Relaxed crystal structures

HoMo6Se8 (R-3), relaxed in r2SCAN+rVV10:
{"group": "R-3", "cell": {"a": 9.424, "c": 11.776}, "sites": [["Ho", "3a", 0, 0, 0], ["Mo", "18f", 0.0179, 0.1709, 0.4057], ["Se", "6c", 0, 0, 0.2362], ["Se", "18f", 0.0084, 0.6285, 0.7494]]}

LaMo6Se8 (R-3), relaxed in r2SCAN+rVV10:
{"group": "R-3", "cell": {"a": 9.499, "c": 12.041}, "sites": [["La", "3a", 0, 0, 0], ["Mo", "18f", 0.0147, 0.1683, 0.4082], ["Se", "6c", 0, 0, 0.2428], ["Se", "18f", 0.0022, 0.6308, 0.75]]}

HoMo6S8 (R-3), relaxed in r2SCAN+rVV10:
{"group": "R-3", "cell": {"a": 9.057, "c": 11.289}, "sites": [["Ho", "3a", 0, 0, 0], ["Mo", "18f", 0.0182, 0.1768, 0.4019], ["S", "6c", 0, 0, 0.2376], ["S", "18f", 0.0047, 0.6236, 0.7497]]}

ScMo6S8 (R-3), relaxed in r2SCAN+rVV10:
{"group": "R-3", "cell": {"a": 9.077, "c": 11.024}, "sites": [["Sc", "3a", 0, 0, 0], ["Mo", "18f", 0.0194, 0.1771, 0.3994], ["S", "6c", 0, 0, 0.23], ["S", "18f", 0.005, 0.6208, 0.7489]]}

HoMo6Se6S2 (R-3), relaxed in r2SCAN+rVV10:
{"group": "R-3", "cell": {"a": 9.437, "c": 11.426}, "sites": [["Ho", "3a", 0, 0, 0], ["Mo", "18f", 0.0182, 0.1696, 0.4022], ["S", "6c", 0, 0, 0.2383], ["Se", "18f", 0.0088, 0.6276, 0.75]]}

Cs6AgSn8 (R-3), relaxed in r2SCAN+rVV10:
{"group": "R-3", "cell": {"a": 13.224, "c": 13.579}, "sites": [["Ag", "3a", 0, 0, 0], ["Cs", "18f", 0.3093, 0.2666, 0.3641], ["Sn", "6c", 0, 0, 0.3503], ["Sn", "18f", 0.1269, -0.0056, 0.1728]]}

Cs6AgPb8 (R-3), relaxed in r2SCAN+rVV10:
{"group": "R-3", "cell": {"a": 13.431, "c": 13.443}, "sites": [["Ag", "3a", 0, 0, 0], ["Cs", "18f", 0.3119, 0.2654, 0.3685], ["Pb", "6c", 0, 0, 0.3689], ["Pb", "18f", 0.1326, -0.0011, 0.1777]]}

Cs6PtPb8 (R-3), relaxed in r2SCAN+rVV10:
{"group": "R-3", "cell": {"a": 13.396, "c": 13.202}, "sites": [["Pt", "3a", 0, 0, 0], ["Cs", "18f", 0.3125, 0.2639, 0.3815], ["Pb", "6c", 0, 0, 0.3633], ["Pb", "18f", 0.1411, 0.0153, 0.1668]]}

Cs6CdPb8 (R-3), relaxed in r2SCAN+rVV10:
{"group": "R-3", "cell": {"a": 13.429, "c": 13.672}, "sites": [["Cd", "3a", 0, 0, 0], ["Cs", "18f", 0.3113, 0.2648, 0.3608], ["Pb", "6c", 0, 0, 0.3652], ["Pb", "18f", 0.1292, -0.0103, 0.1827]]}

Cs6TlPb8 (R-3), relaxed in r2SCAN:
{"group": "R-3", "cell": {"a": 13.625, "c": 14.154}, "sites": [["Tl", "3a", 0, 0, 0], ["Cs", "18f", 0.3166, 0.2644, 0.3566], ["Pb", "6c", 0, 0, 0.3778], ["Pb", "18f", 0.1221, -0.0178, 0.197]]}

Rb6TlPb8 (R-3), relaxed in r2SCAN:
{"group": "R-3", "cell": {"a": 13.073, "c": 14.059}, "sites": [["Tl", "3a", 0, 0, 0], ["Rb", "18f", 0.3156, 0.2634, 0.3539], ["Pb", "6c", 0, 0, 0.3785], ["Pb", "18f", 0.1269, -0.0194, 0.1963]]}

Cs6InPb8 (R-3), relaxed in r2SCAN+rVV10:
{"group": "R-3", "cell": {"a": 13.435, "c": 13.585}, "sites": [["In", "3a", 0, 0, 0], ["Cs", "18f", 0.3155, 0.2648, 0.3637], ["Pb", "6c", 0, 0, 0.3774], ["Pb", "18f", 0.1303, -0.0074, 0.1882]]}

Cs6TlPb8 (R-3), relaxed in r2SCAN+rVV10:
{"group": "R-3", "cell": {"a": 13.407, "c": 14.004}, "sites": [["Tl", "3a", 0, 0, 0], ["Cs", "18f", 0.3179, 0.2652, 0.3567], ["Pb", "6c", 0, 0, 0.3794], ["Pb", "18f", 0.1235, -0.018, 0.1968]]}

Cs6AuPb8 (R-3), relaxed in r2SCAN:
{"group": "R-3", "cell": {"a": 13.594, "c": 13.57}, "sites": [["Au", "3a", 0, 0, 0], ["Cs", "18f", 0.3115, 0.2656, 0.3683], ["Pb", "6c", 0, 0, 0.3644], ["Pb", "18f", 0.1322, -0.0004, 0.1747]]}

Cs2Pb3 (R-3), relaxed in r2SCAN+rVV10:
{"group": "R-3", "cell": {"a": 13.383, "c": 14.056}, "sites": [["Pb", "3a", 0, 0, 0], ["Cs", "18f", 0.3198, 0.2662, 0.3586], ["Pb", "6c", 0, 0, 0.3827], ["Pb", "18f", 0.1253, -0.0148, 0.1969]]}

Cs6LiPb8 (R-3), relaxed in r2SCAN+rVV10:
{"group": "R-3", "cell": {"a": 13.45, "c": 13.615}, "sites": [["Li", "3a", 0, 0, 0], ["Cs", "18f", 0.31, 0.266, 0.3647], ["Pb", "6c", 0, 0, 0.3676], ["Pb", "18f", 0.1293, -0.0054, 0.1787]]}
